Relaxed structures: R-3m BaGeF6(10-10) on I23 Bi12GeO20(100)

2 cells of BaGeF6(10-10) on 1 of Bi12GeO20(100), with [1-21-3] along [001]; the film is strained by +1.3% and −1.7% in the plane and +0.7% along its normal. The learned potential PET-MAD placed the film on the substrate, for up to three pairs of terminations. DFT then relaxed up to 6 Å on each side of the interface, with the rest of the substrate held and the rest of the film rigid, and the same atoms of each slab alone.

The interface (18 Ba, 48 Bi, 108 F, 22 Ge and 80 O atoms), relaxed in r2SCAN+rVV10:
276
Lattice="10.1127 0 0 0 10.1127 0 0 0 53.76" pbc="T T F"
O 3.459 5.045 6.715
O 6.66 5.066 6.717
Bi 6.849 0.262 7.216
Bi 5 3.392 7.171
Bi 5.116 6.715 7.171
Bi 3.261 9.844 7.219
O 7.903 2.098 7.54
O 2.202 8.006 7.535
O 0.222 3.726 7.672
O 9.889 6.387 7.671
O 5.136 1.267 7.862
O 4.972 8.838 7.868
Bi 1.959 4.95 8.217
Bi 8.158 5.164 8.224
O 3.146 3.088 8.419
O 6.968 7.024 8.423
Bi 9.818 1.906 8.483
Bi 0.289 8.207 8.484
O 2.481 0.173 9.085
O 7.629 9.938 9.085
O 5.867 3.922 9.183
O 4.243 6.187 9.181
Bi 3.268 1.909 10.217
Bi 6.843 8.205 10.218
O 8.792 2.553 10.258
Ge 5.055 5.056 10.28
O 1.318 7.559 10.256
Bi 6.854 1.759 10.521
O 1.328 2.568 10.504
O 8.782 7.541 10.507
Bi 3.256 8.353 10.52
O 3.977 4.139 11.31
O 6.13 5.974 11.313
O 7.649 0.158 11.744
O 2.467 9.956 11.742
Bi 8.288 4.904 12.127
Bi 1.825 5.208 12.127
Bi 0.152 1.771 12.182
Bi 9.961 8.342 12.182
O 7.036 3.077 12.336
O 3.077 7.036 12.336
O 4.934 1.349 12.857
O 9.99 3.708 12.913
O 0.123 6.405 12.913
O 5.179 8.764 12.857
O 1.98 1.98 13.433
O 8.133 8.133 13.433
Bi 3.231 0.152 13.642
Bi 5.208 3.286 13.588
Bi 4.904 6.827 13.588
Bi 6.881 9.961 13.642
O 2.557 4.934 14.064
O 7.556 5.179 14.064
O 9.09 1.023 14.39
O 1.023 9.09 14.39
O 6.405 2.5 15.29
Bi 1.771 3.231 15.261
Bi 8.342 6.881 15.261
O 3.708 7.613 15.29
Ge 0 0 15.413
O 3.708 2.5 15.536
O 6.405 7.613 15.536
Bi 8.342 3.231 15.565
Bi 1.771 6.881 15.565
O 1.023 1.023 16.436
O 9.09 9.09 16.436
O 7.556 4.934 16.762
O 2.557 5.179 16.762
Bi 6.881 0.152 17.184
Bi 4.904 3.286 17.238
Bi 5.208 6.827 17.238
Bi 3.231 9.961 17.184
O 8.133 1.98 17.393
O 1.98 8.133 17.393
O 0.123 3.708 17.913
O 9.99 6.405 17.913
O 5.179 1.349 17.97
O 4.934 8.764 17.97
O 3.077 3.077 18.49
O 7.036 7.036 18.49
Bi 9.961 1.771 18.644
Bi 0.152 8.342 18.644
Bi 1.825 4.904 18.699
Bi 8.288 5.208 18.699
O 2.5 0.123 19.121
O 7.613 9.99 19.121
O 6.079 4.033 19.446
O 4.033 6.079 19.446
Bi 3.286 1.825 20.317
O 8.764 2.557 20.347
O 1.349 7.556 20.347
Bi 6.827 8.288 20.317
Ge 5.056 5.056 20.469
Bi 6.827 1.825 20.622
O 1.349 2.557 20.592
O 8.764 7.556 20.592
Bi 3.286 8.288 20.622
O 6.159 6.048 21.45
O 3.964 4.063 21.459
O 7.597 0.185 21.905
O 2.499 9.916 21.902
O 6.85 3.282 22.226
Bi 8.129 4.94 22.222
Bi 1.993 5.158 22.218
O 3.241 6.839 22.238
Bi 0.164 1.689 22.251
Bi 9.953 8.375 22.28
O 4.964 1.313 22.966
O 5.124 8.776 23.01
O 9.608 3.472 23.182
O 0.494 6.584 23.201
O 1.904 2.024 23.57
O 8.185 8.055 23.598
Bi 3.321 0.038 23.837
Bi 6.811 10.072 23.846
Bi 5.142 3.215 23.857
Bi 4.964 6.855 23.857
O 9.115 0.98 24.343
O 2.488 4.988 24.272
O 7.672 5.079 24.289
O 0.97 9.024 24.408
O 6.749 2.259 24.834
O 3.387 7.752 24.927
Bi 8.554 3.158 25.142
Bi 1.559 6.911 25.185
Ge 10.089 10.08 25.42
O 3.88 2.376 25.525
Bi 1.949 2.978 25.47
Bi 8.173 7.12 25.507
O 6.201 7.518 25.636
O 0.925 1.108 26.346
O 9.081 9.082 26.431
F 7.036 4.071 27.231
F 1.936 8.7 27.192
F 7.701 1.543 27.612
F 2.655 6.293 27.736
F 9.352 3.302 28.107
F 4.324 8.076 28.166
Ge 7.667 3.015 28.603
Ge 2.623 7.893 28.625
Ba 10.109 0.361 28.696
Ba 5.144 5.537 28.675
F 5.941 2.794 29.108
F 0.907 7.651 29.179
F 1.15 4.625 29.378
F 6.268 9.687 29.369
F 7.668 4.579 29.531
F 2.62 9.504 29.461
F 1.796 2.112 29.775
F 6.824 7.17 29.815
F 8.241 2.087 30.048
F 3.532 3.86 29.983
F 3.195 7.023 30.114
F 8.602 8.828 30.091
Ba 4.398 1.105 30.706
Ge 1.869 3.674 30.683
Ge 6.911 8.74 30.715
Ba 9.467 6.156 30.808
F 0.278 0.306 31.448
F 0.211 3.433 31.373
F 5.342 5.358 31.433
F 5.231 8.543 31.353
F 7.021 0.179 31.629
F 1.96 5.206 31.635
F 2.626 2.779 32.057
F 5.903 2.922 32.086
F 7.597 7.843 32.124
F 0.858 7.976 32.101
F 7.728 4.611 32.204
F 2.667 9.679 32.184
Ba 8.566 1.992 32.858
Ge 6.056 4.532 32.871
Ba 3.512 7.048 32.863
Ge 1.004 9.593 32.872
F 4.482 1.112 33.534
F 9.538 6.168 33.534
F 1.162 1.088 33.624
F 4.402 4.48 33.598
F 6.218 6.144 33.624
F 9.458 9.537 33.598
F 10.092 3.758 34.229
F 5.036 8.815 34.229
F 6.851 0.365 34.253
F 6.775 3.734 34.318
F 1.795 5.421 34.253
F 1.719 8.79 34.318
Ge 5.206 0.316 34.983
Ba 2.677 2.845 34.984
Ge 0.15 5.372 34.983
Ba 7.733 7.901 34.984
F 8.695 1.955 35.648
F 3.639 7.011 35.648
F 3.559 0.267 35.713
F 5.375 1.93 35.738
F 8.616 5.323 35.713
F 0.319 6.987 35.738
F 4.193 4.601 36.343
F 9.25 9.657 36.343
F 0.952 1.207 36.367
F 0.876 4.576 36.432
F 6.009 6.264 36.367
F 5.933 9.633 36.432
Ge 9.42 1.158 37.097
Ba 6.891 3.687 37.098
Ge 4.363 6.215 37.097
Ba 1.834 8.744 37.098
F 7.773 1.109 37.827
F 2.796 2.797 37.763
F 2.717 6.166 37.827
F 7.853 7.854 37.763
F 9.589 2.773 37.852
F 4.533 7.83 37.852
F 0.034 0.363 38.546
F 3.351 0.387 38.458
F 5.166 2.05 38.482
F 5.09 5.419 38.546
F 8.407 5.444 38.458
F 0.11 7.106 38.482
Ge 3.521 2.001 39.212
Ba 0.992 4.53 39.213
Ge 8.577 7.057 39.212
Ba 6.048 9.586 39.213
F 1.874 1.952 39.941
F 7.01 3.64 39.877
F 6.93 7.009 39.941
F 1.953 8.697 39.877
F 3.69 3.616 39.967
F 8.746 8.672 39.967
F 7.564 1.23 40.572
F 9.38 2.893 40.596
F 2.508 6.286 40.572
F 4.323 7.949 40.596
F 4.247 1.206 40.661
F 9.303 6.262 40.661
Ge 7.73 2.844 41.321
Ge 2.674 7.9 41.321
Ba 0.166 0.317 41.356
Ba 5.223 5.373 41.356
F 6.077 2.756 42.036
F 1.021 7.813 42.036
F 1.001 4.55 42.114
F 7.876 4.464 42.085
F 2.82 9.52 42.085
F 6.057 9.606 42.114
F 1.672 2.127 42.65
F 6.729 7.183 42.65
F 3.422 3.919 42.726
F 8.479 8.975 42.726
F 8.47 2.035 42.758
F 3.413 7.091 42.758
Ba 4.298 1.236 43.458
Ge 1.802 3.716 43.495
Ba 9.354 6.292 43.458
Ge 6.858 8.773 43.495
F 0.351 0.218 44.148
F 5.407 5.274 44.148
F 6.941 0.271 44.329
F 0.162 3.574 44.256
F 1.885 5.327 44.329
F 5.219 8.631 44.256
F 2.593 2.881 44.831
F 7.649 7.937 44.831
F 5.987 2.858 44.858
F 7.778 4.656 44.946
F 0.93 7.915 44.858
F 2.722 9.712 44.946
Ba 8.644 1.919 45.476
Ba 3.588 6.976 45.476
Ge 6.095 4.504 45.67
Ge 1.039 9.561 45.67
F 4.425 4.391 46.286
F 9.482 9.448 46.286
F 1.097 1.077 46.387
F 6.153 6.133 46.387
F 6.9 3.636 47.012
F 1.843 8.692 47.012

The strained slab of R-3m BaGeF6(10-10) alone (18 Ba, 108 F and 18 Ge atoms), relaxed in r2SCAN+rVV10:
144
Lattice="10.1127 0 0 0 10.1127 0 0 0 33.6" pbc="T T F"
F 6.975 3.288 6.916
F 1.919 8.343 6.916
F 9.477 4.031 7.543
F 4.421 9.088 7.544
F 2.683 0.705 7.629
F 7.74 5.761 7.63
Ge 7.844 4.094 8.252
Ge 2.788 9.15 8.252
Ba 5.262 1.541 8.432
Ba 0.205 6.597 8.432
F 7.994 2.419 8.99
F 2.937 7.476 8.991
F 1.154 2.525 9.084
F 6.198 4.215 9.061
F 6.211 7.58 9.083
F 1.142 9.27 9.062
F 3.607 3.233 9.577
F 1.852 4.961 9.642
F 8.663 8.289 9.577
F 6.908 10.017 9.643
F 8.605 4.794 9.773
F 3.549 9.85 9.773
Ge 1.996 3.324 10.411
Ge 7.053 8.38 10.411
Ba 9.631 0.825 10.46
Ba 4.574 5.881 10.46
F 5.378 1.719 11.134
F 0.321 6.777 11.134
F 2.201 1.711 11.192
F 7.258 6.766 11.191
F 0.408 3.465 11.256
F 5.464 8.521 11.257
F 7.803 2.306 11.821
F 2.829 4.131 11.792
F 2.748 7.362 11.822
F 7.884 9.189 11.792
F 6.092 4.109 11.867
F 1.035 9.166 11.867
Ge 6.182 2.456 12.578
Ba 8.715 4.962 12.554
Ge 1.126 7.512 12.578
Ba 3.658 10.019 12.554
F 9.6 0.884 13.236
F 4.543 5.941 13.236
F 6.231 0.805 13.3
F 4.568 2.621 13.326
F 1.175 5.861 13.3
F 9.624 7.677 13.326
F 1.897 1.439 13.931
F 6.954 6.495 13.931
F 6.978 3.178 14.02
F 0.234 3.254 13.955
F 1.922 8.235 14.02
F 5.291 8.311 13.955
Ge 0.283 1.609 14.685
Ba 2.811 4.136 14.686
Ge 5.34 6.665 14.685
Ba 7.867 9.193 14.686
F 3.701 0.042 15.351
F 8.781 1.778 15.44
F 5.389 5.019 15.415
F 8.757 5.098 15.351
F 3.725 6.835 15.44
F 0.332 10.075 15.415
F 6.111 0.596 16.046
F 1.054 5.653 16.046
F 1.079 2.336 16.134
F 4.448 2.412 16.069
F 6.135 7.392 16.134
F 9.504 7.468 16.069
Ge 4.497 0.766 16.799
Ba 7.024 3.293 16.8
Ge 9.553 5.823 16.799
Ba 1.968 8.35 16.8
F 9.602 4.176 17.529
F 2.858 4.255 17.465
F 4.546 9.232 17.529
F 7.914 9.312 17.465
F 2.882 0.936 17.555
F 7.939 5.992 17.555
F 5.293 1.493 18.248
F 8.662 1.569 18.184
F 5.268 4.81 18.16
F 0.236 6.549 18.248
F 3.605 6.625 18.184
F 0.212 9.866 18.16
Ba 1.125 2.451 18.915
Ge 3.654 4.98 18.914
Ba 6.182 7.507 18.915
Ge 8.711 10.036 18.914
F 3.703 3.333 19.644
F 7.072 3.413 19.579
F 8.76 8.389 19.644
F 2.015 8.469 19.579
F 7.096 0.093 19.669
F 2.039 5.149 19.669
F 2.763 0.726 20.298
F 9.482 3.967 20.274
F 7.819 5.782 20.298
F 4.425 9.024 20.274
F 9.506 0.65 20.363
F 4.45 5.706 20.363
Ge 7.868 4.133 21.023
Ge 2.811 9.19 21.023
Ba 5.338 1.626 21.059
Ba 0.282 6.682 21.059
F 7.956 2.481 21.738
F 2.899 7.537 21.738
F 1.106 2.46 21.816
F 6.248 4.279 21.787
F 6.162 7.516 21.816
F 1.192 9.335 21.787
F 3.529 3.132 22.352
F 1.736 4.882 22.428
F 8.585 8.188 22.352
F 6.793 9.938 22.428
F 8.677 4.873 22.461
F 3.621 9.929 22.461
Ba 9.476 0.7 23.16
Ge 1.939 3.261 23.197
Ba 4.42 5.757 23.16
Ge 6.996 8.318 23.197
F 5.438 1.81 23.85
F 0.381 6.866 23.85
F 2.081 1.622 23.958
F 0.328 3.344 24.031
F 7.137 6.678 23.958
F 5.385 8.4 24.031
F 2.775 4.052 24.533
F 7.831 9.108 24.533
F 7.854 2.39 24.56
F 6.056 4.181 24.648
F 2.797 7.446 24.56
F 1 9.237 24.648
Ba 8.792 5.047 25.178
Ba 3.736 10.103 25.178
Ge 6.207 2.498 25.372
Ge 1.151 7.554 25.372
F 6.321 0.828 25.988
F 1.264 5.885 25.988
F 4.578 2.556 26.089
F 9.635 7.613 26.089
F 7.076 3.303 26.715
F 2.02 8.359 26.715

The interface (18 Ba, 48 Bi, 108 F, 22 Ge and 80 O atoms), relaxed in r2SCAN+rVV10:
276
Lattice="10.1127 0 0 0 10.1127 0 0 0 53.76" pbc="T T F"
O 8.972 1.001 6.537
O 1.145 9.11 6.541
Ge 0.001 0 7.377
O 6.221 2.245 7.433
Bi 8.149 2.859 7.374
Bi 1.971 7.251 7.369
O 3.896 7.87 7.439
Bi 1.538 3.21 7.756
Bi 8.581 6.895 7.756
O 3.36 2.311 7.942
O 6.755 7.786 7.941
O 0.919 1.095 8.448
O 9.195 9.016 8.446
O 7.653 5.002 8.604
O 2.462 5.104 8.603
Bi 4.951 3.212 9.017
Bi 5.166 6.891 9.021
Bi 6.803 0.087 9.067
Bi 3.314 10.018 9.069
O 1.918 8.063 9.349
O 8.195 2.045 9.352
O 0.509 3.506 9.69
O 9.601 6.607 9.691
O 5.13 1.319 9.937
O 4.985 8.787 9.938
Bi 9.955 1.7 10.618
O 3.253 3.267 10.642
O 6.859 6.84 10.645
Bi 0.159 8.413 10.617
Bi 2.003 4.959 10.663
Bi 8.112 5.151 10.665
O 2.491 0.169 11.019
O 7.625 9.943 11.018
O 6.146 4.064 11.428
O 3.967 6.046 11.425
Bi 3.286 1.825 12.267
O 8.764 2.557 12.297
O 1.349 7.556 12.297
Bi 6.827 8.288 12.267
Ge 5.056 5.056 12.419
O 1.349 2.557 12.542
O 8.764 7.556 12.542
Bi 6.827 1.825 12.571
Bi 3.286 8.288 12.571
O 4.033 4.033 13.442
O 6.079 6.079 13.442
O 7.613 0.123 13.768
O 2.5 9.99 13.768
Bi 0.152 1.771 14.244
Bi 8.288 4.904 14.19
Bi 1.825 5.208 14.19
Bi 9.961 8.342 14.244
O 7.036 3.077 14.399
O 3.077 7.036 14.399
O 4.934 1.349 14.919
O 5.179 8.764 14.919
O 9.99 3.708 14.976
O 0.123 6.405 14.976
O 1.98 1.98 15.496
O 8.133 8.133 15.496
Bi 3.231 0.152 15.705
Bi 5.208 3.286 15.651
Bi 4.904 6.827 15.651
Bi 6.881 9.961 15.705
O 2.557 4.934 16.127
O 7.556 5.179 16.127
O 9.09 1.023 16.453
O 1.023 9.09 16.453
Bi 1.771 3.231 17.324
Bi 8.342 6.881 17.324
O 6.405 2.5 17.353
O 3.708 7.613 17.353
Ge 0 0 17.476
O 3.708 2.5 17.598
Bi 8.342 3.231 17.628
Bi 1.771 6.881 17.628
O 6.405 7.613 17.598
O 1.023 1.023 18.499
O 9.09 9.09 18.499
O 7.556 4.934 18.824
O 2.557 5.179 18.824
Bi 6.881 0.152 19.246
Bi 3.231 9.961 19.246
Bi 4.904 3.286 19.301
Bi 5.208 6.827 19.301
O 8.133 1.98 19.455
O 1.98 8.133 19.455
O 5.179 1.349 20.032
O 0.123 3.708 19.976
O 9.99 6.405 19.976
O 4.934 8.764 20.032
O 3.077 3.077 20.552
O 7.036 7.036 20.552
Bi 9.961 1.771 20.707
Bi 0.152 8.342 20.707
Bi 1.825 4.904 20.762
Bi 8.288 5.208 20.762
O 2.474 0.183 21.138
O 7.628 9.947 21.172
O 6.045 3.882 21.454
O 4.118 6.027 21.5
Bi 6.808 8.287 22.326
Bi 3.289 1.792 22.35
O 1.317 7.624 22.449
Ge 5.147 4.995 22.474
O 8.841 2.478 22.568
O 1.345 2.58 22.57
O 8.792 7.588 22.615
Bi 3.291 8.269 22.627
Bi 6.868 1.919 22.863
O 6.406 6.006 23.212
O 4.047 4.133 23.569
O 2.678 10.04 23.702
O 7.528 0.208 24.13
Bi 1.652 5.379 24.333
Bi 0.358 2.128 24.409
O 3.126 7.136 24.448
Bi 9.7 8.371 24.369
O 6.59 3.343 24.487
O 0.027 4.014 25.042
Bi 7.536 5.413 24.962
O 2.553 2.216 25.114
O 5.032 8.753 25.176
O 0.272 6.674 25.334
O 7.822 7.8 25.258
Bi 4.604 3.469 25.587
Bi 3.173 0.226 25.722
O 5.656 5.551 25.909
Bi 6.742 9.65 25.928
O 5.036 1.203 26.028
O 2.662 5.187 26.21
Bi 4.139 6.958 26.284
F 6.867 3.001 27.381
F 1.893 8.325 27.498
F 7.918 5.376 27.739
F 9.368 3.381 27.861
Ba 0.587 5.729 27.866
F 4.337 9.068 28.146
F 2.558 0.593 28.408
Ge 7.841 3.823 28.669
Ba 5.245 1.423 28.991
Ge 2.705 9.001 28.985
F 6.23 4.191 29.432
F 3.003 7.284 29.434
F 7.834 2.212 29.533
F 6.196 7.358 29.463
F 1.108 2.455 29.551
F 1.113 9.063 29.743
F 8.658 8.08 29.947
F 3.597 3.137 30.035
F 8.723 4.593 30.016
F 6.881 9.807 30.038
F 1.833 4.841 30.121
F 3.555 9.624 30.436
Ge 7.099 8.159 30.782
Ge 1.981 3.214 30.889
Ba 9.609 0.638 30.985
Ba 4.586 5.735 31.005
F 2.226 1.584 31.617
F 5.415 1.588 31.638
F 7.266 6.538 31.574
F 0.369 6.675 31.635
F 5.518 8.306 31.671
F 0.407 3.307 31.76
F 7.906 8.978 32.192
F 7.846 2.178 32.314
F 2.834 3.992 32.274
F 6.138 3.974 32.331
F 2.807 7.266 32.313
F 1.089 9.079 32.403
Ba 8.79 4.886 32.991
Ge 1.165 7.393 33.047
Ge 6.228 2.333 33.072
Ba 3.706 9.882 33.095
F 9.642 0.76 33.723
F 4.585 5.817 33.723
F 6.273 0.681 33.787
F 4.609 2.497 33.813
F 1.217 5.737 33.787
F 9.666 7.553 33.813
F 1.939 1.315 34.418
F 0.276 3.13 34.442
F 6.995 6.371 34.418
F 5.333 8.187 34.442
F 7.02 3.054 34.506
F 1.964 8.11 34.506
Ge 0.325 1.485 35.172
Ba 2.853 4.012 35.173
Ge 5.381 6.541 35.172
Ba 7.909 9.068 35.173
F 8.799 4.974 35.837
F 3.743 10.03 35.837
F 8.823 1.654 35.927
F 5.43 4.894 35.902
F 3.767 6.711 35.927
F 0.374 9.951 35.902
F 6.153 0.472 36.532
F 1.096 5.528 36.532
F 1.121 2.211 36.621
F 4.49 2.287 36.556
F 6.177 7.268 36.621
F 9.546 7.344 36.556
Ge 4.539 0.642 37.286
Ba 7.066 3.169 37.287
Ge 9.595 5.699 37.286
Ba 2.01 8.226 37.287
F 2.924 0.811 38.041
F 2.9 4.131 37.952
F 9.644 4.052 38.016
F 7.98 5.868 38.041
F 4.588 9.108 38.016
F 7.956 9.188 37.952
F 5.31 4.686 38.647
F 0.254 9.742 38.647
F 5.334 1.369 38.735
F 8.703 1.445 38.671
F 0.278 6.425 38.735
F 3.647 6.501 38.671
Ba 1.167 2.327 39.402
Ge 3.696 4.856 39.401
Ba 6.223 7.383 39.402
Ge 8.752 9.912 39.401
F 3.745 3.209 40.13
F 7.113 3.289 40.066
F 2.057 8.345 40.066
F 8.801 8.265 40.13
F 2.081 5.025 40.156
F 7.138 10.081 40.156
F 9.548 0.526 40.85
F 2.804 0.602 40.785
F 9.524 3.843 40.761
F 4.492 5.582 40.85
F 7.861 5.658 40.785
F 4.467 8.899 40.761
Ba 5.38 1.501 41.545
Ge 7.909 4.009 41.51
Ba 0.324 6.558 41.545
Ge 2.853 9.065 41.51
F 7.997 2.356 42.225
F 2.941 7.413 42.225
F 1.148 2.336 42.303
F 6.29 4.155 42.273
F 6.204 7.392 42.303
F 1.233 9.211 42.273
F 3.57 3.007 42.839
F 8.627 8.064 42.839
F 8.719 4.748 42.947
F 1.778 4.757 42.915
F 3.662 9.805 42.947
F 6.835 9.814 42.915
Ba 9.518 0.576 43.647
Ba 4.461 5.633 43.647
Ge 1.981 3.137 43.684
Ge 7.037 8.194 43.684
F 5.479 1.686 44.337
F 0.423 6.742 44.337
F 2.123 1.497 44.445
F 7.179 6.554 44.445
F 0.37 3.22 44.517
F 5.426 8.276 44.517
F 7.895 2.265 45.046
F 2.816 3.928 45.02
F 2.839 7.322 45.046
F 7.873 8.984 45.02
F 6.098 4.057 45.135
F 1.042 9.113 45.135
Ba 8.834 4.923 45.664
Ba 3.778 9.979 45.664
Ge 6.249 2.374 45.859
Ge 1.193 7.43 45.859
F 6.362 0.704 46.475
F 1.306 5.76 46.475
F 4.62 2.432 46.575
F 9.677 7.488 46.575
F 7.118 3.178 47.201
F 2.061 8.235 47.201
